Relaxed structures from a DFT study of interstitial H near the interface of Si3N4 on the polar faces of Al0.25Ga0.75N

They can include metastable forms and reference structures, such as a clean host or a free molecule. Learned potentials proposed many of the starting structures, and made any amorphous part.

A periodic cell (Al20Ga55H22N146Si50, net moment 1 μB), relaxed in r2SCAN:
293
Lattice="11.4786 0 0 -0.4415 11.4701 0 -0.3003 -0.2072 23.7841" pbc="T T T"
H 7.46 10.53 0.095
N 0.017 6.584 0.521
N 9.136 4.377 0.718
N 10.057 1.203 0.768
N 6.94 1.97 0.826
N 3.807 2.661 0.786
N 0.729 3.459 0.826
N 6.031 4.989 0.751
N 4.248 11.079 0.821
N 3.066 5.774 0.939
N 8.264 7.348 0.927
N 5.197 8.023 0.936
N 2.076 8.882 0.873
N 10.503 9.68 0.886
N 1.576 0.404 1.009
N 7.437 10.428 1.099
Ga 10.105 7.831 1.325
Al 0.339 1.658 1.433
Ga 8.671 2.486 1.357
Ga 5.633 3.163 1.414
Ga 2.542 4.055 1.42
Ga 10.934 4.824 1.392
Ga 7.792 5.555 1.437
Al 4.723 6.247 1.448
Ga 1.755 7.023 1.367
Ga 6.489 0.272 1.47
Ga 3.3 0.882 1.476
Ga 6.949 8.624 1.534
Ga 3.853 9.309 1.527
Al 0.791 10.168 1.453
Al 9.205 10.953 1.484
N 0.325 1.746 3.338
N 8.734 2.515 3.344
N 10.938 4.824 3.312
N 10.078 7.824 3.298
N 6.489 0.2 3.415
N 3.455 0.948 3.413
N 5.617 3.313 3.371
N 2.547 4.039 3.387
N 7.787 5.538 3.368
N 4.793 6.316 3.372
N 1.708 7.096 3.373
N 3.865 9.311 3.447
N 0.829 10.061 3.363
N 9.199 10.913 3.36
N 6.915 8.606 3.455
Al 3.013 5.811 3.916
Ga 1.65 0.431 3.951
Ga 10.061 1.243 3.998
Ga 6.948 2.01 3.974
Ga 3.864 2.749 4.005
Ga 0.782 3.513 3.983
Ga 9.17 4.292 3.971
Al 6.055 5.049 3.979
Ga -0.06 6.59 3.988
Ga 8.301 7.335 3.969
Al 5.19 8.066 4.018
Al 2.107 8.839 4.011
Ga 10.526 9.617 3.976
Ga 7.411 10.417 4.011
Ga 4.307 11.135 4.058
N 2.977 5.837 5.848
N 1.672 0.454 5.922
N 10.075 1.23 5.944
N 6.957 1.957 5.939
N 3.87 2.749 5.947
N 0.756 3.544 5.939
N 9.233 4.307 5.921
N 6.085 5.041 5.866
N -0.051 6.553 5.945
N 8.316 7.36 5.912
N 5.171 8.126 5.9
N 2.144 8.846 5.913
N 10.521 9.641 5.921
N 7.394 10.452 5.957
N 4.343 11.127 6.008
Ga 8.737 2.506 6.529
Ga 5.643 3.263 6.547
Ga 2.548 4.052 6.532
Al 10.965 4.803 6.532
Ga 7.852 5.563 6.499
Ga 4.752 6.318 6.517
Al 1.7 7.089 6.492
Ga 10.093 7.862 6.543
Ga 6.957 8.636 6.512
Al 3.873 9.361 6.531
Al 6.521 0.211 6.553
Ga 3.431 0.962 6.58
Ga 0.368 1.738 6.578
Ga 0.816 10.139 6.572
Ga 9.191 10.911 6.559
N 10.982 4.798 8.427
N 7.814 5.566 8.434
N 1.713 7.1 8.381
N 3.911 9.336 8.421
N 6.522 0.22 8.454
N 3.411 1.009 8.545
N 8.744 2.513 8.472
N 5.617 3.295 8.504
N 2.599 4.013 8.492
N 4.816 6.326 8.478
N 10.095 7.912 8.484
N 6.938 8.629 8.454
N 0.84 10.198 8.546
N 9.204 10.918 8.509
N 0.411 1.706 8.551
Ga 9.187 4.328 9.027
Al 6.099 5.045 9.046
Ga -0.048 6.61 9.032
Ga 8.306 7.366 9.023
Al 5.216 8.103 9.027
Ga 10.077 1.242 9.112
Ga 6.967 2.005 9.093
Al 3.887 2.766 9.106
Ga 0.829 3.526 9.136
Ga 3.01 5.824 9.082
Ga 2.147 8.858 9.115
Ga 7.42 10.412 9.083
Ga 4.297 11.139 9.073
Al 1.711 0.461 9.187
Ga 10.551 9.696 9.196
N 9.188 4.341 10.948
N 6.131 5.024 10.936
N 8.343 7.399 10.932
N 5.218 8.118 10.911
N 3.899 2.782 11.007
N 2.966 5.86 11.025
N -0.017 6.659 10.955
N 7.435 10.425 11.04
N 4.261 11.064 11.018
N 1.696 0.473 11.127
N 10.066 1.312 11.055
N 7.033 1.993 11.063
N 0.812 3.513 11.135
N 2.185 8.813 11.079
N 10.563 9.768 11.216
Ga 10.96 4.885 11.522
Ga 4.787 6.309 11.521
Ga 6.474 0.174 11.582
Al 8.781 2.603 11.555
Ga 5.673 3.255 11.614
Ga 7.856 5.644 11.592
Ga 10.098 7.916 11.61
Ga 6.99 8.618 11.566
Al 3.928 9.282 11.611
Ga 3.493 0.99 11.706
Al 0.345 1.727 11.657
Al 1.673 7.082 11.673
Ga 9.133 11.038 11.749
Ga 2.597 4.081 11.761
Ga 0.952 10.12 11.867
H 0.201 1.549 13.233
H 3.877 1.191 13.301
N 6.111 -0.006 13.415
N 8.934 2.985 13.352
N 10.793 5.222 13.449
N 5.034 6.176 13.404
N 8.075 5.809 13.513
N 1.409 7.149 13.548
N 10.003 7.84 13.507
N 7.004 8.343 13.463
N 2.957 4.335 13.625
N 4.077 8.713 13.559
N 5.593 3.198 13.696
N 9.027 0.01 13.781
N 1.635 9.822 13.788
H 6.567 3.448 13.905
H -0.011 4.556 13.855
Si 9.147 4.594 13.929
H 4.255 9.654 13.946
Si 8.406 7.456 14.028
Si 5.514 7.668 14.037
Si 4.56 4.733 14.136
Si -0.202 6.858 14.114
H 0.487 2.692 14.246
Si 2.409 8.33 14.316
H 9.344 10.991 14.319
Si 5.593 1.364 14.374
Si 8.855 1.743 14.503
Si 6.97 11.206 14.486
N 0.596 3.407 14.98
N 7.273 1.422 15.094
Si 2.207 3.942 15.1
Si 0.947 10.593 15.069
N 1.581 0.806 15.283
N 10.715 10.64 15.424
N 3.435 2.781 15.646
N 9.216 4.324 15.595
N 10.129 1.854 15.672
N 5.706 7.717 15.75
N 8.472 7.904 15.742
N 4.692 0.53 15.757
N 4.704 4.957 15.846
N -0.357 6.813 15.862
N 6.619 10.261 15.851
Si -0.067 0.811 16.005
Si 10.649 3.468 15.988
N 2.816 8.014 16.017
Si 3.054 1.216 16.063
H 9.083 5.126 16.199
N 1.979 5.239 16.285
Si 7.041 8.646 16.333
H 6.685 2.282 16.586
Si 4.668 3.453 16.662
Si 9.841 7.619 16.749
Si 4.384 7.95 16.749
N 1.286 10.009 16.718
Si 5.234 10.909 16.765
Si 3.487 5.422 17.039
Si 0.514 5.761 17.003
Si -0.374 10.223 17.079
N 6.034 2.684 17.288
N 4.216 9.61 17.339
N -0.379 4.228 17.426
Si 2.492 9.163 17.465
H 6.876 6.065 17.63
N -0.116 0.355 17.699
N 2.614 1.349 17.701
N 10.309 8.956 17.777
N 9.457 6.465 17.938
H 8.912 2.204 17.966
N 3.7 3.987 17.996
N 4.108 6.706 17.966
N 6.993 8.845 18.043
H 1.93 0.693 18.056
N 6.634 0.2 18.179
N 0.627 6.751 18.437
Si 7.973 6.05 18.612
Si 6.116 1.78 18.741
N 9.595 2.243 18.72
Si 2.923 2.675 18.7
Si 7.343 10.43 18.84
Si 10.078 3.898 18.855
Si 10.406 0.788 19.1
N 8.435 4.53 19.227
N 2.113 8.823 19.228
H 4.925 10.813 19.199
Si 10.607 6.496 19.259
N 8.991 10.768 19.253
Si 10.09 9.343 19.485
N 4.35 1.978 19.591
Si 6.492 8.168 19.625
Si 4.297 6.196 19.677
Si 1.616 7.238 19.791
N 1.753 3.047 19.877
N -0.439 4.903 19.891
N 4.27 10.673 19.941
N 5.454 4.85 20.02
N 2.6 5.839 20.12
N 7.485 6.856 20.073
N 6.643 2.576 20.166
N 4.896 7.781 20.231
N 9.891 7.787 20.175
N 2.273 0.285 20.308
Si 7.19 4.207 20.326
N 6.767 9.721 20.26
Si 3.927 0.548 20.54
Si 1.257 4.611 20.471
N -0.066 9.944 20.458
Si 1.676 10.034 20.479
N 11.132 1.115 20.582
Si 5.05 3.257 20.573
Si 1.228 1.574 20.782
H -0.389 10.867 20.816
Si 4.442 9.296 20.971
Si 8.694 7.319 21.335
N 0.688 7.282 21.383
H 0.148 8.148 21.38
N 2.897 9.646 21.81
Si 7.17 9.939 21.893
N 7.324 4.362 22.073
N 8.278 0.112 22.241
N 4.158 0.841 22.225
N 4.504 3.498 22.173
N 0.784 4.714 22.17
N 9.56 5.932 22.176
N 8.129 8.588 22.284
H 7.472 0.737 22.362
N 1.669 2.172 22.367
H 5.308 6.052 22.37
N 5.394 9.859 22.373
N 10.057 2.903 22.463
Si -0.161 6.139 22.481
Si 9.782 1.055 22.681
Si 8.949 4.321 22.729
Si 5.705 4.696 22.785
Si 3.401 2.282 22.851
Si 0.338 3.212 22.869
Si 3.966 10.724 22.877
H 1.874 8.702 23.635
H 10.144 9.513 23.646
H 7.914 7.355 23.698
H 4.933 7.918 23.703

A periodic cell (Al20Ga55H22N146Si50, charge +1), relaxed in r2SCAN:
293
Lattice="11.4786 0 0 -0.4415 11.4701 0 -0.3003 -0.2072 23.7841" pbc="T T T"
H 7.274 10.296 0.048
N 10.195 1.172 0.482
N 0.042 6.592 0.52
N 9.168 4.38 0.688
N 6.062 4.983 0.743
N 6.994 1.949 0.766
N 3.848 2.658 0.799
N 0.75 3.485 0.836
N 10.558 9.653 0.823
N 4.284 11.078 0.825
N 1.631 0.388 0.95
N 3.099 5.771 0.921
N 8.293 7.342 0.918
N 5.235 8.017 0.931
N 2.12 8.87 0.86
N 7.461 10.4 1.032
Ga 8.739 2.472 1.255
Ga 10.134 7.827 1.323
Al 9.248 10.94 1.325
Ga 6.532 0.259 1.446
Al 0.4 1.648 1.365
Ga 5.69 3.149 1.401
Ga 2.586 4.062 1.435
Ga 10.955 4.844 1.399
Ga 7.819 5.546 1.433
Al 4.752 6.243 1.448
Ga 1.79 7.02 1.364
Al 0.836 10.158 1.424
Ga 3.339 0.872 1.48
Ga 3.889 9.302 1.525
Ga 6.981 8.604 1.558
N 9.226 10.922 3.238
N 0.354 1.737 3.276
N 8.785 2.498 3.254
N 10.964 4.827 3.307
N 10.101 7.823 3.285
N 0.856 10.061 3.333
N 6.523 0.195 3.384
N 3.482 0.943 3.407
N 5.658 3.302 3.35
N 2.577 4.035 3.386
N 7.816 5.528 3.357
N 4.818 6.31 3.367
N 1.735 7.093 3.364
N 3.894 9.307 3.441
N 6.945 8.597 3.462
Ga 1.674 0.427 3.938
Ga 10.094 1.226 3.948
Ga 6.995 2.001 3.943
Ga 9.198 4.273 3.947
Al 3.037 5.811 3.922
Ga 10.543 9.63 3.933
Ga 3.899 2.743 3.997
Ga 0.805 3.502 3.963
Al 6.082 5.041 3.972
Ga -0.034 6.593 3.987
Ga 8.331 7.324 3.972
Al 5.213 8.061 4.02
Al 2.131 8.838 4.001
Ga 7.454 10.419 3.976
Ga 4.34 11.131 4.048
N 2.995 5.837 5.847
N 1.69 0.454 5.904
N 10.095 1.224 5.898
N 6.986 1.955 5.908
N 3.893 2.747 5.935
N 0.773 3.539 5.918
N 9.25 4.295 5.896
N 6.104 5.037 5.856
N -0.033 6.553 5.937
N 8.335 7.353 5.907
N 5.189 8.123 5.897
N 2.159 8.846 5.901
N 10.534 9.645 5.884
N 7.42 10.451 5.925
N 4.367 11.126 5.995
Al 6.546 0.21 6.535
Ga 8.761 2.498 6.514
Ga 5.668 3.257 6.537
Ga 2.565 4.048 6.524
Al 10.98 4.799 6.518
Ga 7.872 5.554 6.493
Ga 4.771 6.315 6.516
Al 1.717 7.091 6.49
Ga 10.111 7.867 6.53
Ga 6.977 8.637 6.501
Al 3.889 9.361 6.525
Ga 9.211 10.912 6.543
Ga 3.45 0.961 6.568
Ga 0.382 1.735 6.563
Ga 0.828 10.139 6.556
N 6.537 0.222 8.439
N 10.99 4.798 8.415
N 7.827 5.562 8.428
N 1.722 7.104 8.379
N 6.947 8.631 8.444
N 3.919 9.337 8.415
N 3.421 1.009 8.533
N 0.418 1.705 8.536
N 8.758 2.51 8.457
N 5.631 3.292 8.494
N 2.608 4.013 8.484
N 4.826 6.324 8.475
N 10.105 7.917 8.473
N 0.847 10.2 8.532
N 9.215 10.921 8.495
Ga 9.197 4.323 9.025
Al 6.109 5.044 9.042
Ga -0.041 6.611 9.026
Ga 8.315 7.367 9.014
Al 5.223 8.103 9.022
Ga 10.087 1.242 9.108
Ga 6.981 2.005 9.09
Al 3.897 2.767 9.097
Ga 0.836 3.525 9.127
Ga 3.017 5.824 9.079
Ga 2.152 8.863 9.112
Ga 7.431 10.413 9.076
Ga 4.309 11.141 9.06
Al 1.719 0.462 9.176
Ga 10.559 9.698 9.188
N 9.189 4.336 10.949
N 6.13 5.027 10.934
N 8.342 7.401 10.925
N 5.214 8.119 10.91
N 3.902 2.787 11.002
N 2.963 5.862 11.025
N -0.02 6.662 10.952
N 7.439 10.426 11.037
N 4.265 11.068 11.008
N 1.701 0.476 11.12
N 10.07 1.312 11.054
N 7.038 1.996 11.066
N 0.81 3.513 11.128
N 2.179 8.822 11.084
N 10.562 9.772 11.212
Ga 10.961 4.887 11.52
Ga 4.784 6.307 11.522
Ga 6.477 0.176 11.576
Al 8.787 2.6 11.569
Ga 5.676 3.261 11.614
Ga 7.857 5.645 11.582
Ga 10.095 7.92 11.607
Ga 6.987 8.619 11.562
Al 3.926 9.287 11.603
Ga 3.498 0.994 11.686
Al 0.349 1.729 11.657
Al 1.669 7.087 11.673
Ga 9.134 11.041 11.746
Ga 2.591 4.082 11.756
Ga 0.944 10.13 11.869
H 0.215 1.539 13.235
H 3.902 1.203 13.302
N 6.096 -0.012 13.408
N 8.949 2.978 13.373
N 10.784 5.231 13.45
N 5.003 6.173 13.415
N 8.063 5.808 13.505
N 9.985 7.849 13.507
N 6.98 8.337 13.462
N 2.924 4.325 13.63
N 1.392 7.165 13.55
N 4.048 8.726 13.563
N 5.565 3.204 13.703
N 9.015 0.022 13.801
N 1.574 9.843 13.826
H 6.533 3.456 13.932
H -0.026 4.562 13.859
Si 9.138 4.599 13.928
H 4.241 9.668 13.943
Si 8.386 7.454 14.021
Si 5.485 7.669 14.034
Si 4.525 4.73 14.146
Si -0.22 6.866 14.112
H 0.437 2.675 14.265
Si 2.378 8.354 14.32
H 9.317 10.997 14.348
Si 5.55 1.36 14.352
Si 8.83 1.747 14.536
Si 6.951 11.216 14.484
N 0.548 3.4 14.99
N 7.235 1.426 15.095
Si 2.162 3.934 15.098
Si 0.879 10.604 15.114
N 1.515 0.813 15.355
N 10.653 10.664 15.532
N 9.193 4.342 15.597
N 4.654 0.521 15.748
N 3.376 2.77 15.664
N 8.45 7.902 15.741
N 10.074 1.854 15.765
N 5.679 7.717 15.751
N 6.597 10.26 15.845
N 4.654 4.944 15.866
N -0.383 6.817 15.866
Si 10.609 3.475 16.005
N 2.794 8.032 16.025
Si -0.114 0.826 16.117
Si 3.02 1.203 16.084
H 9.049 5.14 16.201
N 1.935 5.242 16.276
Si 7.018 8.645 16.322
H 6.614 2.278 16.598
Si 4.599 3.441 16.684
Si 9.813 7.617 16.75
Si 5.218 10.917 16.746
Si 4.364 7.945 16.755
N 1.252 10.012 16.758
Si 3.434 5.417 17.048
Si 0.48 5.761 17.003
Si -0.392 10.221 17.157
N 5.96 2.666 17.305
N 4.198 9.618 17.358
N 11.068 4.213 17.452
Si 2.467 9.151 17.464
H 6.853 6.062 17.64
N 2.613 1.3 17.74
N 10.275 8.944 17.807
N -0.135 0.345 17.853
N 9.438 6.458 17.939
N 3.61 3.977 18.017
N 4.072 6.701 17.97
N 6.974 8.837 18.037
H 1.914 0.65 18.075
N 6.615 0.203 18.164
H 8.945 2.142 18.209
N 0.612 6.75 18.436
Si 7.958 6.039 18.613
Si 6.058 1.752 18.747
Si 2.838 2.655 18.725
Si 7.275 10.422 18.833
N 9.649 2.221 18.944
Si 10.076 3.901 18.896
H 4.431 10.579 18.962
N 8.415 4.504 19.209
N 2.11 8.812 19.234
Si 10.359 0.706 19.266
Si 10.594 6.497 19.251
N 8.94 10.721 19.334
Si 10.068 9.306 19.505
N 4.273 2.001 19.625
Si 6.47 8.149 19.615
Si 4.274 6.191 19.677
Si 1.606 7.228 19.792
N 1.605 2.982 19.892
N 11.019 4.924 19.914
N 4.194 10.687 19.933
N 5.438 4.849 20.011
N 2.577 5.813 20.113
N 7.477 6.853 20.078
N 6.598 2.562 20.16
N 4.876 7.779 20.231
N 9.883 7.763 20.182
N 6.682 9.716 20.244
Si 7.17 4.184 20.312
N 2.191 0.28 20.366
Si 3.867 0.563 20.547
Si 1.222 4.609 20.474
N -0.056 9.887 20.462
Si 1.7 10.005 20.503
Si 5.02 3.265 20.572
Si 1.175 1.541 20.916
N 10.997 0.959 20.964
Si 4.483 9.323 20.967
H -0.405 10.706 20.974
Si 8.684 7.336 21.334
N 0.694 7.3 21.383
H 0.158 8.169 21.363
N 2.924 9.631 21.844
Si 7.199 10.001 21.833
N 8.338 0.203 22.077
N 7.333 4.361 22.054
N 4.134 0.841 22.224
N 4.505 3.51 22.179
N 0.806 4.764 22.177
N 9.56 5.975 22.189
N 8.161 8.657 22.238
Si 9.785 1.217 22.394
N 1.671 2.208 22.423
N 10.092 3 22.385
H 5.326 6.058 22.366
N 5.426 9.93 22.36
H 7.568 0.75 22.489
Si -0.151 6.179 22.488
Si 8.956 4.377 22.708
Si 5.718 4.702 22.782
Si 3.429 2.293 22.873
Si 0.374 3.295 22.901
Si 3.972 10.732 22.886
H 1.93 8.688 23.622
H 10.218 9.43 23.583
H 7.931 7.333 23.694
H 4.97 7.902 23.698

A periodic cell (Al20Ga55H22N146Si50, charge +1), relaxed in r2SCAN:
293
Lattice="11.4786 0 0 -0.4415 11.4701 0 -0.3003 -0.2072 23.7841" pbc="T T T"
H 7.258 10.301 0.052
N 10.195 1.177 0.484
N 0.043 6.598 0.526
N 9.169 4.386 0.693
N 6.063 4.99 0.749
N 6.994 1.955 0.772
N 3.847 2.668 0.808
N 0.749 3.491 0.842
N 10.559 9.659 0.826
N 4.285 11.082 0.825
N 3.099 5.777 0.926
N 8.294 7.347 0.921
N 5.236 8.022 0.935
N 2.121 8.876 0.861
N 1.631 0.393 0.954
N 7.46 10.405 1.033
Ga 8.739 2.478 1.26
Ga 10.135 7.832 1.327
Al 9.247 10.944 1.325
Al 0.401 1.653 1.369
Ga 5.691 3.156 1.406
Ga 2.585 4.069 1.443
Ga 10.955 4.85 1.405
Ga 7.819 5.552 1.438
Ga 1.791 7.026 1.37
Al 0.836 10.164 1.428
Ga 6.532 0.265 1.451
Ga 3.34 0.877 1.482
Al 4.752 6.249 1.453
Ga 3.891 9.308 1.527
Ga 6.982 8.609 1.562
N 9.226 10.926 3.24
N 0.355 1.741 3.28
N 8.786 2.502 3.258
N 10.964 4.832 3.312
N 10.102 7.828 3.288
N 0.857 10.066 3.336
N 6.524 0.2 3.389
N 3.483 0.947 3.41
N 5.659 3.307 3.356
N 2.577 4.041 3.393
N 7.816 5.533 3.361
N 4.819 6.315 3.372
N 1.736 7.098 3.369
N 3.895 9.311 3.443
N 6.946 8.602 3.466
Ga 1.675 0.432 3.941
Ga 6.996 2.005 3.948
Al 3.038 5.816 3.928
Ga 10.544 9.635 3.937
Ga 10.095 1.23 3.952
Ga 3.9 2.747 4.001
Ga 0.805 3.506 3.968
Ga 9.199 4.278 3.951
Al 6.083 5.046 3.977
Ga -0.033 6.598 3.991
Ga 8.332 7.329 3.977
Al 5.214 8.066 4.024
Al 2.132 8.843 4.005
Ga 7.455 10.424 3.98
Ga 4.341 11.135 4.052
N 1.691 0.458 5.908
N 10.096 1.227 5.902
N 6.987 1.958 5.912
N 3.895 2.751 5.939
N 0.774 3.542 5.923
N 9.251 4.299 5.9
N 6.105 5.041 5.861
N 2.996 5.841 5.852
N -0.032 6.557 5.942
N 8.337 7.357 5.912
N 5.19 8.127 5.901
N 2.161 8.85 5.905
N 10.535 9.649 5.887
N 7.422 10.455 5.929
N 4.368 11.13 5.999
Al 6.548 0.213 6.539
Ga 8.762 2.501 6.519
Ga 5.669 3.261 6.541
Ga 2.567 4.051 6.528
Al 10.981 4.803 6.522
Ga 7.874 5.558 6.497
Ga 4.772 6.319 6.52
Al 1.718 7.095 6.495
Ga 10.113 7.871 6.535
Ga 6.978 8.641 6.505
Al 3.891 9.365 6.529
Ga 9.212 10.915 6.548
Ga 3.451 0.965 6.573
Ga 0.384 1.738 6.567
Ga 0.83 10.143 6.56
N 6.538 0.224 8.443
N 10.991 4.801 8.42
N 7.829 5.565 8.432
N 1.724 7.107 8.384
N 6.949 8.634 8.449
N 3.921 9.34 8.42
N 3.423 1.012 8.538
N 0.42 1.708 8.54
N 8.759 2.513 8.461
N 5.633 3.294 8.499
N 2.61 4.016 8.488
N 4.828 6.327 8.479
N 10.107 7.92 8.477
N 0.849 10.203 8.536
N 9.217 10.924 8.499
Ga 9.199 4.325 9.03
Al 6.111 5.046 9.046
Ga -0.04 6.614 9.03
Ga 8.316 7.37 9.018
Al 5.225 8.106 9.026
Ga 10.089 1.245 9.113
Ga 6.983 2.008 9.095
Al 3.899 2.77 9.102
Ga 0.838 3.528 9.132
Ga 3.019 5.827 9.083
Ga 2.154 8.866 9.117
Ga 7.433 10.416 9.08
Ga 4.311 11.144 9.065
Al 1.721 0.465 9.181
Ga 10.561 9.701 9.193
N 6.133 5.029 10.938
N 8.345 7.403 10.93
N 5.217 8.121 10.914
N 3.905 2.788 11.007
N 9.191 4.338 10.954
N 2.965 5.864 11.028
N -0.018 6.664 10.955
N 7.441 10.428 11.041
N 4.268 11.07 11.014
N 1.703 0.478 11.125
N 10.072 1.314 11.058
N 7.04 1.998 11.07
N 0.812 3.515 11.132
N 2.182 8.824 11.088
N 10.565 9.774 11.217
Ga 10.963 4.889 11.524
Ga 4.786 6.309 11.525
Ga 6.48 0.177 11.583
Al 8.79 2.602 11.574
Ga 5.678 3.263 11.62
Ga 7.86 5.647 11.587
Ga 10.098 7.921 11.611
Ga 6.989 8.621 11.566
Al 3.929 9.289 11.61
Ga 3.501 0.996 11.69
Al 0.351 1.73 11.661
Al 1.671 7.089 11.677
Ga 2.593 4.084 11.761
Ga 9.137 11.042 11.751
Ga 0.947 10.131 11.876
H 0.214 1.539 13.239
H 3.909 1.205 13.307
N 6.099 -0.012 13.415
N 8.951 2.979 13.378
N 5.007 6.174 13.417
N 10.786 5.231 13.454
N 8.066 5.809 13.51
N 9.989 7.85 13.51
N 6.984 8.339 13.466
N 2.927 4.325 13.634
N 1.395 7.166 13.552
N 4.052 8.726 13.568
N 5.568 3.206 13.707
N 9.017 0.022 13.809
N 1.58 9.844 13.831
H 6.536 3.457 13.938
H -0.023 4.562 13.863
Si 9.141 4.599 13.932
H 4.244 9.667 13.95
Si 8.39 7.455 14.025
Si 5.49 7.669 14.038
Si 4.528 4.732 14.149
Si -0.216 6.867 14.115
H 0.44 2.675 14.269
Si 2.382 8.352 14.326
Si 5.549 1.36 14.357
H 9.318 10.997 14.353
Si 8.833 1.748 14.541
Si 6.952 11.217 14.493
N 0.551 3.4 14.993
N 7.237 1.429 15.102
Si 2.166 3.933 15.102
Si 0.889 10.606 15.12
N 1.519 0.816 15.358
N 10.663 10.662 15.539
N 9.196 4.342 15.601
N 3.382 2.77 15.668
N 8.456 7.906 15.743
N 4.655 0.52 15.755
N 10.077 1.853 15.771
N 5.686 7.712 15.754
N 4.656 4.947 15.868
N -0.379 6.818 15.869
N 6.598 10.262 15.855
Si 10.613 3.475 16.009
N 2.791 8.024 16.028
Si -0.109 0.825 16.122
Si 3.022 1.205 16.091
H 9.054 5.141 16.205
N 1.938 5.238 16.283
Si 7.022 8.645 16.325
H 6.621 2.277 16.591
Si 4.604 3.444 16.685
Si 9.819 7.62 16.752
Si 4.364 7.942 16.75
N 1.267 10.019 16.766
Si 5.207 10.905 16.753
Si 0.484 5.762 17.006
Si 3.437 5.418 17.052
Si -0.379 10.222 17.163
N 5.972 2.674 17.301
N 4.208 9.603 17.354
N 11.07 4.214 17.456
Si 2.483 9.158 17.476
H 6.856 6.066 17.644
N 2.612 1.309 17.744
N 10.286 8.945 17.811
N -0.131 0.345 17.858
N 9.443 6.461 17.941
N 3.619 3.978 18.022
N 4.074 6.702 17.973
N 6.99 8.837 18.041
H 1.932 0.646 18.091
N 6.611 0.203 18.177
H 8.974 2.14 18.182
N 0.616 6.748 18.441
Si 7.963 6.043 18.615
Si 6.071 1.774 18.747
Si 2.845 2.658 18.731
Si 7.291 10.419 18.832
N 9.652 2.222 18.942
Si 10.078 3.903 18.901
H 4.794 10.845 19.139
N 8.419 4.51 19.215
N 2.106 8.815 19.238
Si 10.365 0.709 19.27
Si 10.598 6.496 19.253
N 8.947 10.721 19.34
Si 10.074 9.305 19.507
N 4.281 2.002 19.632
Si 6.473 8.151 19.616
Si 4.277 6.198 19.679
Si 1.608 7.231 19.796
N 1.614 2.987 19.9
N 11.022 4.924 19.92
N 4.198 10.707 19.93
N 5.441 4.856 20.017
N 2.58 5.817 20.119
N 7.481 6.857 20.081
N 6.605 2.573 20.164
N 4.881 7.784 20.232
N 9.889 7.763 20.184
N 6.672 9.725 20.243
Si 7.172 4.198 20.319
N 2.192 0.284 20.374
Si 1.227 4.613 20.48
N -0.058 9.891 20.469
Si 1.696 10.008 20.502
Si 3.865 0.571 20.567
Si 5.023 3.271 20.578
Si 1.178 1.548 20.922
N 10.999 0.966 20.968
Si 4.498 9.34 20.953
H -0.407 10.71 20.98
Si 8.689 7.34 21.335
N 0.698 7.305 21.39
H 0.159 8.172 21.367
N 2.935 9.653 21.821
Si 7.201 10.008 21.834
N 8.339 0.211 22.076
N 7.334 4.371 22.061
N 4.129 0.856 22.241
N 4.505 3.52 22.185
N 0.808 4.77 22.183
N 9.562 5.981 22.194
N 8.166 8.666 22.232
Si 9.786 1.224 22.397
N 1.67 2.215 22.43
N 10.092 3.006 22.389
H 5.327 6.068 22.372
N 5.433 9.934 22.365
H 7.568 0.758 22.486
Si -0.148 6.185 22.493
Si 8.957 4.383 22.714
Si 5.718 4.711 22.787
Si 3.427 2.306 22.884
Si 0.374 3.301 22.906
Si 3.979 10.741 22.884
H 1.927 8.689 23.624
H 10.221 9.435 23.586
H 7.931 7.335 23.697
H 4.972 7.905 23.701
